Relaxed structures from a DFT study of W on Mo's site at the 1/2⟨111⟩ edge dislocation in Mo (Im-3m)

They can include metastable forms and reference structures, such as a clean host or a free molecule. Learned potentials proposed many of the starting structures, and made any amorphous part.

The defect in the dipole's cell (Mo608W), relaxed in PBEsol with the first 428 atoms held:
609
Lattice="39.4671 0 0 0.48 30.9928 -2.5555 0 0 7.6665" pbc="T T T"
Mo 0.737 15.525 -1.279
Mo 19.166 15.548 -1.276
Mo 3.352 15.666 -1.283
Mo 16.553 15.688 -1.271
Mo 5.978 15.79 -1.285
Mo 13.926 15.808 -1.269
Mo 8.623 15.868 -1.281
Mo 11.278 15.875 -1.274
Mo 21.933 19.953 -1.27
Mo 19.305 20.083 -1.265
Mo 3.249 20.169 -1.292
Mo 16.651 20.191 -1.264
Mo 5.921 20.255 -1.288
Mo 8.605 20.305 -1.281
Mo 11.294 20.31 -1.274
Mo 13.979 20.27 -1.267
Mo 19.516 24.539 -1.283
Mo 16.776 24.633 -1.279
Mo 5.853 24.684 -1.278
Mo 8.585 24.732 -1.278
Mo 11.314 24.739 -1.277
Mo 14.043 24.704 -1.277
Mo 19.711 28.874 -1.284
Mo 16.897 29.002 -1.282
Mo 5.782 29.067 -1.276
Mo 8.563 29.141 -1.276
Mo 14.105 29.103 -1.283
Mo 11.332 29.156 -1.281
Mo 7.921 9.15 -0.061
Mo 17.433 0.123 -0.001
Mo 3.369 0.162 -0.002
Mo 6.193 0.287 -0.003
Mo 14.602 0.259 -0.001
Mo 8.998 0.365 -0.001
Mo 11.792 0.355 -0.001
Mo 23.237 4.174 0.003
Mo 0.342 4.321 -0.009
Mo 20.457 4.281 0.006
Mo 3.151 4.448 -0.015
Mo 17.654 4.41 0.012
Mo 6.005 4.602 -0.018
Mo 14.806 4.567 0.015
Mo 11.882 4.737 0
Mo 8.942 4.756 -0.001
Mo 26.061 8.509 -0.007
Mo 28.769 8.474 -0.003
Mo 31.477 8.481 0.001
Mo 34.185 8.527 0.005
Mo 23.36 8.578 -0.009
Mo 36.887 8.604 0.007
Mo 20.668 8.673 -0.008
Mo 39.581 8.703 0.005
Mo 2.783 8.817 0
Mo 17.996 8.785 -0.003
Mo 15.368 8.926 0.015
Mo 5.402 8.957 -0.021
Mo 10.372 9.237 0.008
Mo 28.786 12.909 -0.006
Mo 31.459 12.915 0.003
Mo 26.12 12.958 -0.013
Mo 34.122 12.977 0.009
Mo 23.472 13.054 -0.015
Mo 36.768 13.08 0.011
Mo 20.845 13.179 -0.012
Mo 39.395 13.207 0.009
Mo 2.541 13.349 0.006
Mo 18.233 13.32 -0.008
Mo 5.145 13.5 0.004
Mo 15.631 13.474 -0.004
Mo 7.76 13.626 0.002
Mo 13.021 13.609 -0.001
Mo 10.391 13.67 0
Mo 23.573 17.577 0.002
Mo 20.969 17.727 0.007
Mo 39.271 17.75 -0.011
Mo 2.426 17.883 -0.013
Mo 18.353 17.864 0.012
Mo 5.066 17.995 -0.012
Mo 15.719 17.981 0.014
Mo 7.724 18.072 -0.007
Mo 10.396 18.096 0.002
Mo 13.065 18.064 0.01
Mo 21.19 22.253 0.002
Mo 15.813 22.448 0.007
Mo 18.508 22.36 0.006
Mo 4.986 22.452 -0.007
Mo 7.693 22.509 -0.004
Mo 10.401 22.529 0.001
Mo 13.109 22.507 0.004
Mo 18.688 26.756 -0.007
Mo 4.898 26.854 0.002
Mo 7.657 26.924 0.001
Mo 10.407 26.95 0
Mo 13.156 26.926 -0.003
Mo 15.914 26.857 -0.004
Mo 21.696 30.924 -0.001
Mo 12.836 9.119 0.058
Mo 4.847 6.682 1.25
Mo 7.726 6.818 1.226
Mo 22.242 2.038 1.281
Mo 19.421 2.17 1.283
Mo 2.33 2.26 1.269
Mo 16.58 2.319 1.285
Mo 5.179 2.408 1.269
Mo 8.033 2.543 1.271
Mo 13.721 2.477 1.281
Mo 10.875 2.571 1.279
Mo 25.12 6.316 1.276
Mo 27.85 6.268 1.276
Mo 30.578 6.262 1.276
Mo 33.309 6.298 1.277
Mo 22.385 6.396 1.278
Mo 36.044 6.367 1.277
Mo 19.643 6.496 1.283
Mo 38.785 6.46 1.275
Mo 2.066 6.567 1.267
Mo 16.886 6.612 1.296
Mo 14.068 6.742 1.31
Mo 11.056 6.852 1.3
Mo 27.882 10.699 1.27
Mo 30.571 10.69 1.277
Mo 33.258 10.725 1.284
Mo 22.534 10.842 1.262
Mo 25.2 10.752 1.264
Mo 35.934 10.801 1.29
Mo 38.594 10.906 1.29
Mo 1.764 11.03 1.288
Mo 19.887 10.957 1.265
Mo 17.268 11.093 1.27
Mo 4.369 11.178 1.281
Mo 14.681 11.264 1.281
Mo 6.945 11.353 1.271
Mo 12.107 11.42 1.286
Mo 9.524 11.462 1.274
Mo 27.909 15.14 1.27
Mo 30.563 15.122 1.277
Mo 25.268 15.227 1.267
Mo 33.215 15.18 1.283
Mo 35.846 15.293 1.283
Mo 22.646 15.356 1.27
Mo 38.463 15.43 1.279
Mo 20.036 15.499 1.276
Mo 1.608 15.573 1.275
Mo 17.425 15.642 1.284
Mo 4.225 15.71 1.271
Mo 6.857 15.822 1.271
Mo 14.804 15.772 1.287
Mo 9.509 15.879 1.276
Mo 12.163 15.86 1.284
Mo 22.803 19.905 1.283
Mo 20.184 20.042 1.288
Mo 4.138 20.201 1.263
Mo 14.872 20.248 1.29
Mo 17.538 20.157 1.291
Mo 6.814 20.276 1.27
Mo 9.502 20.311 1.276
Mo 12.19 20.302 1.284
Mo 20.43 24.503 1.27
Mo 4.029 24.635 1.277
Mo 17.689 24.604 1.276
Mo 6.765 24.704 1.276
Mo 9.495 24.739 1.278
Mo 12.223 24.732 1.278
Mo 14.953 24.684 1.278
Mo 20.653 28.828 1.27
Mo 3.917 28.997 1.28
Mo 17.833 28.961 1.272
Mo 6.712 29.097 1.28
Mo 12.255 29.145 1.275
Mo 15.033 29.074 1.272
Mo 9.486 29.154 1.278
Mo 37.95 4.246 2.55
Mo 1.275 4.361 2.545
Mo 4.096 4.495 2.539
Mo 6.971 4.659 2.537
Mo 26.964 8.493 2.55
Mo 21.564 8.639 2.547
Mo 24.26 8.552 2.547
Mo 6.254 9.014 2.521
Mo 8.748 9.203 2.507
Mo 27.007 12.936 2.544
Mo 24.353 13.019 2.54
Mo 21.718 13.135 2.542
Mo 19.102 13.271 2.546
Mo 0.676 17.796 2.544
Mo 3.303 17.923 2.542
Mo 5.95 18.025 2.544
Mo 3.185 22.398 2.547
Mo 5.887 22.475 2.549
Mo 19.617 26.718 2.547
Mo 18.378 0.075 2.554
Mo 4.312 0.206 2.554
Mo 15.544 0.216 2.554
Mo 7.13 0.321 2.553
Mo 12.727 0.331 2.556
Mo 9.93 0.373 2.554
Mo 24.16 4.143 2.558
Mo 21.386 4.243 2.561
Mo 18.592 4.365 2.566
Mo 15.761 4.51 2.57
Mo 12.871 4.684 2.567
Mo 9.923 4.78 2.555
Mo 29.671 8.472 2.554
Mo 32.38 8.492 2.558
Mo 35.087 8.55 2.561
Mo 37.787 8.635 2.562
Mo 1.008 8.739 2.56
Mo 18.882 8.746 2.551
Mo 3.665 8.86 2.552
Mo 16.235 8.876 2.562
Mo 13.665 9.045 2.599
Mo 11.18 9.222 2.593
Mo 29.677 12.905 2.552
Mo 32.348 12.93 2.561
Mo 35.006 13.008 2.566
Mo 37.646 13.12 2.566
Mo 0.801 13.253 2.564
Mo 3.409 13.399 2.561
Mo 16.498 13.422 2.551
Mo 6.015 13.547 2.559
Mo 13.892 13.569 2.553
Mo 8.635 13.652 2.557
Mo 11.269 13.661 2.556
Mo 24.44 17.525 2.557
Mo 21.838 17.679 2.562
Mo 19.227 17.82 2.566
Mo 16.6 17.945 2.569
Mo 13.952 18.041 2.567
Mo 8.614 18.086 2.55
Mo 11.287 18.092 2.56
Mo 19.405 22.326 2.561
Mo 16.712 22.421 2.562
Mo 8.596 22.52 2.553
Mo 11.304 22.526 2.557
Mo 14.012 22.491 2.56
Mo 16.837 26.826 2.55
Mo 5.819 26.882 2.557
Mo 8.574 26.938 2.556
Mo 11.323 26.948 2.554
Mo 14.074 26.907 2.552
Mo 20.364 2.124 3.837
Mo 3.277 2.308 3.824
Mo 17.53 2.267 3.84
Mo 14.674 2.425 3.839
Mo 6.132 2.458 3.825
Mo 8.98 2.568 3.826
Mo 11.822 2.555 3.837
Mo 26.031 6.296 3.831
Mo 28.759 6.262 3.831
Mo 31.488 6.269 3.831
Mo 34.22 6.318 3.832
Mo 23.297 6.366 3.832
Mo 36.957 6.397 3.832
Mo 0.233 6.494 3.828
Mo 20.558 6.461 3.835
Mo 2.987 6.605 3.816
Mo 17.809 6.572 3.845
Mo 5.788 6.724 3.801
Mo 8.73 6.847 3.791
Mo 26.093 10.73 3.821
Mo 28.778 10.691 3.827
Mo 31.467 10.697 3.834
Mo 34.152 10.747 3.842
Mo 23.421 10.809 3.817
Mo 36.823 10.834 3.845
Mo 20.767 10.916 3.819
Mo 39.476 10.945 3.845
Mo 18.138 11.045 3.824
Mo 2.636 11.076 3.842
Mo 5.231 11.236 3.833
Mo 15.54 11.203 3.832
Mo 7.805 11.399 3.826
Mo 12.967 11.376 3.841
Mo 10.387 11.468 3.835
Mo 28.794 15.125 3.827
Mo 31.449 15.134 3.834
Mo 26.146 15.192 3.822
Mo 34.094 15.213 3.839
Mo 23.518 15.311 3.824
Mo 36.719 15.337 3.837
Mo 20.905 15.451 3.829
Mo 39.334 15.478 3.833
Mo 2.48 15.62 3.828
Mo 18.296 15.595 3.837
Mo 15.679 15.732 3.841
Mo 5.101 15.752 3.825
Mo 7.739 15.848 3.828
Mo 13.045 15.837 3.841
Mo 10.394 15.881 3.835
Mo 21.06 19.999 3.843
Mo 2.362 20.134 3.819
Mo 18.423 20.121 3.846
Mo 5.028 20.23 3.821
Mo 15.762 20.221 3.846
Mo 7.709 20.293 3.827
Mo 10.398 20.313 3.834
Mo 13.085 20.288 3.841
Mo 21.346 24.466 3.824
Mo 18.602 24.572 3.83
Mo 4.942 24.661 3.832
Mo 7.675 24.72 3.832
Mo 10.405 24.741 3.833
Mo 13.133 24.72 3.833
Mo 15.864 24.66 3.832
Mo 18.771 28.919 3.827
Mo 4.851 29.034 3.835
Mo 15.964 29.04 3.828
Mo 7.638 29.122 3.835
Mo 13.179 29.128 3.829
Mo 10.409 29.159 3.832
Mo 15.018 6.695 3.86
Mo 12.106 6.833 3.881
Mo 19.324 0.027 5.11
Mo 2.425 0.117 5.11
Mo 5.254 0.248 5.109
Mo 16.488 0.17 5.109
Mo 8.065 0.348 5.109
Mo 13.663 0.298 5.111
Mo 10.86 0.369 5.109
Mo 25.081 4.116 5.113
Mo 22.313 4.207 5.115
Mo 19.526 4.322 5.119
Mo 38.878 4.283 5.103
Mo 2.211 4.403 5.099
Mo 5.047 4.546 5.093
Mo 16.71 4.458 5.126
Mo 13.843 4.626 5.127
Mo 7.948 4.712 5.099
Mo 10.895 4.772 5.108
Mo 25.16 8.528 5.103
Mo 27.866 8.482 5.106
Mo 30.574 8.474 5.11
Mo 33.283 8.508 5.114
Mo 22.462 8.607 5.102
Mo 35.988 8.576 5.117
Mo 19.774 8.708 5.104
Mo 38.685 8.668 5.117
Mo 1.898 8.776 5.114
Mo 17.114 8.829 5.112
Mo 4.54 8.907 5.101
Mo 14.512 8.981 5.139
Mo 7.095 9.082 5.061
Mo 9.574 9.234 5.087
Mo 27.895 12.919 5.101
Mo 30.568 12.907 5.111
Mo 25.235 12.986 5.096
Mo 33.236 12.951 5.118
Mo 35.888 13.042 5.121
Mo 22.594 13.093 5.096
Mo 19.972 13.224 5.099
Mo 38.521 13.163 5.121
Mo 1.672 13.3 5.119
Mo 4.277 13.45 5.115
Mo 17.365 13.37 5.104
Mo 14.762 13.523 5.107
Mo 6.886 13.59 5.114
Mo 12.146 13.64 5.111
Mo 9.513 13.667 5.112
Mo 25.309 17.476 5.113
Mo 22.706 17.628 5.115
Mo 1.55 17.84 5.099
Mo 20.099 17.774 5.12
Mo 17.478 17.906 5.124
Mo 4.184 17.96 5.098
Mo 14.837 18.013 5.123
Mo 6.836 18.051 5.101
Mo 9.504 18.094 5.109
Mo 12.177 18.081 5.118
Mo 20.299 22.291 5.116
Mo 4.085 22.426 5.103
Mo 17.611 22.392 5.118
Mo 6.79 22.494 5.105
Mo 9.499 22.527 5.11
Mo 12.207 22.519 5.113
Mo 14.913 22.471 5.117
Mo 20.548 26.677 5.101
Mo 3.974 26.824 5.113
Mo 17.761 26.792 5.105
Mo 6.739 26.905 5.112
Mo 9.491 26.947 5.111
Mo 12.239 26.94 5.108
Mo 14.993 26.884 5.107
Mo 20.75 30.972 5.11
Mo 12.011 9.179 5.168
Mo 6.746 6.771 6.35
Mo 21.304 2.08 6.392
Mo 1.385 2.214 6.382
Mo 18.477 2.218 6.394
Mo 4.227 2.357 6.38
Mo 15.628 2.372 6.396
Mo 7.084 2.505 6.384
Mo 12.77 2.521 6.391
Mo 9.927 2.575 6.386
Mo 24.209 6.34 6.387
Mo 26.94 6.28 6.386
Mo 29.668 6.26 6.387
Mo 32.398 6.281 6.387
Mo 35.132 6.341 6.387
Mo 21.472 6.427 6.389
Mo 37.871 6.428 6.387
Mo 1.149 6.53 6.381
Mo 18.727 6.533 6.397
Mo 3.913 6.644 6.367
Mo 15.956 6.653 6.412
Mo 13.098 6.794 6.433
Mo 9.837 6.851 6.375
Mo 26.987 10.712 6.378
Mo 29.674 10.688 6.385
Mo 32.363 10.709 6.392
Mo 24.31 10.779 6.374
Mo 35.044 10.772 6.399
Mo 21.649 10.878 6.373
Mo 37.71 10.868 6.401
Mo 0.888 10.987 6.401
Mo 19.011 11 6.377
Mo 3.505 11.125 6.396
Mo 16.403 11.146 6.383
Mo 6.089 11.297 6.385
Mo 13.826 11.325 6.396
Mo 8.665 11.438 6.381
Mo 11.248 11.452 6.396
Mo 29.678 15.119 6.385
Mo 27.026 15.163 6.379
Mo 32.332 15.154 6.392
Mo 24.392 15.267 6.378
Mo 34.971 15.251 6.394
Mo 21.775 15.403 6.383
Mo 37.592 15.383 6.391
Mo 29.683 19.531 -1.281
Mo 27.103 19.622 -1.288
Mo 32.265 19.603 -1.272
Mo 24.53 19.795 -1.278
Mo 34.839 19.768 -1.281
Mo 37.435 19.927 -1.289
Mo 0.595 20.057 -1.292
Mo 27.973 24.164 -1.324
Mo 25.059 24.304 -1.306
Mo 22.266 24.427 -1.292
Mo 37.087 24.398 -1.264
Mo 39.84 24.508 -1.275
Mo 3.116 24.605 -1.279
Mo 28.254 28.444 -1.282
Mo 31.096 28.438 -1.272
Mo 33.945 28.547 -1.272
Mo 25.403 28.572 -1.285
Mo 22.546 28.731 -1.286
Mo 36.8 28.697 -1.27
Mo 39.632 28.833 -1.273
Mo 2.983 28.958 -1.276
Mo 31.361 24.146 -1.227
Mo 34.287 24.28 -1.25
Mo 0.536 0.028 -0.001
Mo 25.999 4.092 0.002
Mo 28.75 4.053 -0.001
Mo 31.499 4.064 -0.003
Mo 34.255 4.121 -0.003
Mo 37.025 4.212 -0.005
Mo 28.802 17.339 -0.002
Mo 31.436 17.349 -0.004
Mo 26.179 17.43 0
Mo 34.056 17.456 -0.006
Mo 36.662 17.604 -0.007
Mo 28.886 21.775 -0.037
Mo 26.402 21.951 -0.046
Mo 33.813 21.991 0.031
Mo 23.835 22.123 -0.009
Mo 36.406 22.144 0.001
Mo 39.064 22.263 -0.007
Mo 2.286 22.367 -0.008
Mo 30.159 26.219 -0.004
Mo 27.209 26.312 -0.012
Mo 33.107 26.348 0.018
Mo 24.316 26.488 -0.016
Mo 35.98 26.509 0.016
Mo 21.483 26.634 -0.012
Mo 38.8 26.642 0.008
Mo 2.124 26.756 0.004
Mo 30.144 30.63 0
Mo 27.348 30.668 -0.002
Mo 32.945 30.683 0.001
Mo 24.531 30.782 -0.001
Mo 35.764 30.798 -0.001
Mo 38.595 30.931 -0.001
Mo 31.319 21.795 0.05
Mo 26.009 24.256 1.243
Mo 30.587 1.849 1.276
Mo 25.041 1.925 1.281
Mo 27.819 1.855 1.279
Mo 33.363 1.906 1.274
Mo 36.158 2.006 1.274
Mo 38.969 2.127 1.272
Mo 30.545 19.538 1.28
Mo 27.962 19.578 1.267
Mo 25.389 19.732 1.273
Mo 33.125 19.65 1.282
Mo 35.701 19.826 1.271
Mo 38.308 19.973 1.265
Mo 1.477 20.097 1.263
Mo 29.038 24.148 1.256
Mo 32.356 24.182 1.327
Mo 35.23 24.321 1.303
Mo 23.189 24.387 1.258
Mo 38.007 24.435 1.286
Mo 1.288 24.542 1.278
Mo 29.202 28.429 1.275
Mo 26.357 28.52 1.273
Mo 32.043 28.464 1.282
Mo 34.898 28.597 1.285
Mo 23.496 28.679 1.269
Mo 37.746 28.744 1.284
Mo 1.106 28.876 1.281
Mo 34.926 17.503 2.549
Mo 37.53 17.654 2.547
Mo 29.69 21.764 2.548
Mo 27.23 21.877 2.495
Mo 24.701 22.072 2.537
Mo 0.491 22.299 2.548
Mo 25.272 26.43 2.539
Mo 22.422 26.588 2.541
Mo 1.481 0.072 2.554
Mo 26.917 4.074 2.557
Mo 29.666 4.051 2.554
Mo 32.417 4.079 2.552
Mo 35.177 4.149 2.552
Mo 29.68 17.33 2.553
Mo 27.051 17.39 2.555
Mo 32.312 17.376 2.551
Mo 32.145 21.852 2.615
Mo 34.667 22.046 2.573
Mo 22.076 22.214 2.556
Mo 37.288 22.186 2.553
Mo 31.143 26.248 2.554
Mo 28.201 26.259 2.554
Mo 34.073 26.403 2.573
Mo 36.925 26.556 2.568
Mo 39.732 26.682 2.562
Mo 3.05 26.791 2.558
Mo 28.283 30.644 2.555
Mo 31.076 30.638 2.555
Mo 25.473 30.739 2.554
Mo 33.883 30.719 2.555
Mo 36.707 30.842 2.555
Mo 22.642 30.875 2.555
Mo 39.54 30.976 2.555
Mo 28.742 1.845 3.834
Mo 25.969 1.896 3.836
Mo 31.511 1.862 3.83
Mo 34.292 1.936 3.83
Mo 23.177 1.997 3.836
Mo 37.093 2.045 3.829
Mo 0.443 2.17 3.827
Mo 28.821 19.546 3.825
Mo 31.405 19.564 3.838
Mo 26.244 19.672 3.825
Mo 33.981 19.707 3.835
Mo 23.668 19.852 3.836
Mo 36.566 19.879 3.824
Mo 39.184 20.016 3.82
Mo 30.275 24.148 3.85
Mo 26.982 24.203 3.786
Mo 24.12 24.346 3.808
Mo 38.925 24.473 3.838
Mo 2.202 24.574 3.833
Mo 30.149 28.426 3.836
Mo 27.307 28.477 3.828
Mo 32.993 28.503 3.836
Mo 24.449 28.625 3.825
Mo 35.85 28.648 3.84
Mo 21.598 28.78 3.825
Mo 38.69 28.789 3.839
Mo 2.045 28.918 3.836
Mo 33.336 24.23 3.868
Mo 36.163 24.359 3.853
Mo 27.834 4.061 5.111
Mo 30.582 4.055 5.109
Mo 33.335 4.098 5.108
Mo 36.1 4.179 5.107
Mo 30.558 17.334 5.108
Mo 27.925 17.359 5.11
Mo 33.185 17.413 5.106
Mo 35.794 17.554 5.105
Mo 38.4 17.703 5.101
Mo 28.057 21.818 5.053
Mo 30.491 21.765 5.135
Mo 25.557 22.017 5.081
Mo 35.531 22.096 5.119
Mo 22.958 22.17 5.108
Mo 38.173 22.226 5.106
Mo 1.388 22.334 5.103
Mo 29.189 26.226 5.112
W 32.133 26.295 5.12
Mo 26.237 26.37 5.094
Mo 23.366 26.54 5.095
Mo 35.029 26.46 5.127
Mo 37.864 26.6 5.122
Mo 1.196 26.72 5.116
Mo 29.214 30.632 5.111
Mo 26.412 30.7 5.109
Mo 32.009 30.658 5.112
Mo 23.587 30.828 5.11
Mo 34.822 30.757 5.111
Mo 37.651 30.887 5.111
Mo 32.972 21.922 5.158
Mo 29.664 1.843 6.388
Mo 26.895 1.872 6.391
Mo 32.436 1.881 6.385
Mo 24.11 1.959 6.392
Mo 35.224 1.97 6.386
Mo 38.03 2.086 6.384
